Relaxed structures: Fm-3m Pt(111) on R-3 NaBiO3(0001)

4 cells of Pt(111) on 1 of NaBiO3(0001), with [01-1] along [1-210]; the film is strained by +0.2% and +0.2% in the plane and −0.1% along its normal. The learned potential PET-MAD placed the film on the substrate, for up to three pairs of terminations. DFT then relaxed up to 6 Å on each side of the interface, with the rest of the substrate held and the rest of the film rigid, and the same atoms of each slab alone.

The interface (Bi8Na8O24Pt24), relaxed in r2SCAN+rVV10:
64
Lattice="5.579 0 0 -2.7895 4.8316 0 0 0 46.08" pbc="T T F"
Na 2.788 4.829 6.877
O 3.466 0.036 7.605
O 1.089 1.809 7.606
O 3.814 2.981 7.605
Bi 0.001 3.22 8.7
Bi 2.79 1.61 8.871
O -1.004 1.847 9.976
O 1.691 3.036 9.976
O -0.684 4.776 9.977
Na 2.788 4.83 10.994
Na 0 3.221 11.866
O 3.917 0.163 12.858
O 0.973 1.358 12.858
O 3.479 3.31 12.858
Bi 2.789 1.61 13.869
Bi 0 0 14.219
O 1.817 0.253 15.23
O 4.452 1.447 15.23
O 2.1 3.132 15.23
Na 0 3.221 16.222
Na 2.789 1.61 17.076
O 0.69 1.7 18.069
O -1.662 3.384 18.069
O 0.973 4.579 18.069
Bi 0 0 19.079
Bi 0 3.221 19.43
O -0.69 1.521 20.44
O 1.817 3.474 20.44
O -1.128 4.668 20.44
Na 2.789 1.61 21.532
Na 2.788 4.831 22.154
O 3.842 0.294 23.528
O 1.121 1.353 23.528
O 3.398 3.179 23.527
Bi -0.003 3.219 24.17
Bi 2.788 1.608 24.703
Na 2.787 4.83 25.148
O -1.088 1.973 25.907
O 1.622 2.9 25.911
O -0.538 4.782 25.908
Pt -1.36 2.369 27.887
Pt 1.412 2.468 27.889
Pt -0.063 4.826 27.887
Pt 2.778 4.824 28.084
Pt 1.392 0.834 30.198
Pt 4.149 0.783 30.198
Pt -0.001 3.215 30.184
Pt 2.82 3.196 30.202
Pt -0.019 1.614 32.447
Pt 2.774 1.613 32.425
Pt -1.404 4.031 32.449
Pt 1.381 4.024 32.448
Pt 2.756 0.014 34.687
Pt 5.545 0.014 34.687
Pt 1.361 2.43 34.687
Pt 4.15 2.43 34.687
Pt 1.361 0.821 36.931
Pt 4.15 0.821 36.931
Pt -0.034 3.236 36.931
Pt 2.756 3.236 36.931
Pt -0.037 1.629 39.214
Pt 2.752 1.629 39.214
Pt -1.432 4.045 39.214
Pt 1.358 4.045 39.214

The strained slab of Fm-3m Pt(111) alone (Pt24), relaxed in r2SCAN+rVV10:
24
Lattice="5.579 0 0 -2.7895 4.8316 0 0 0 25.6" pbc="T T F"
Pt -1.335 2.376 7.16
Pt 1.455 2.376 7.16
Pt -2.73 4.792 7.16
Pt 0.06 4.792 7.16
Pt 1.44 0.772 9.446
Pt 4.23 0.772 9.446
Pt 0.045 3.187 9.446
Pt 2.835 3.187 9.446
Pt 0.005 1.599 11.688
Pt 2.794 1.599 11.688
Pt -1.39 4.015 11.688
Pt 1.399 4.015 11.688
Pt 1.392 2.409 13.921
Pt 4.182 2.409 13.921
Pt -0.003 4.825 13.921
Pt 2.787 4.825 13.921
Pt 1.392 0.799 16.165
Pt 4.182 0.799 16.165
Pt -0.003 3.215 16.165
Pt 2.787 3.215 16.165
Pt -0.006 1.608 18.448
Pt 2.784 1.608 18.448
Pt -1.4 4.024 18.448
Pt 1.389 4.024 18.448
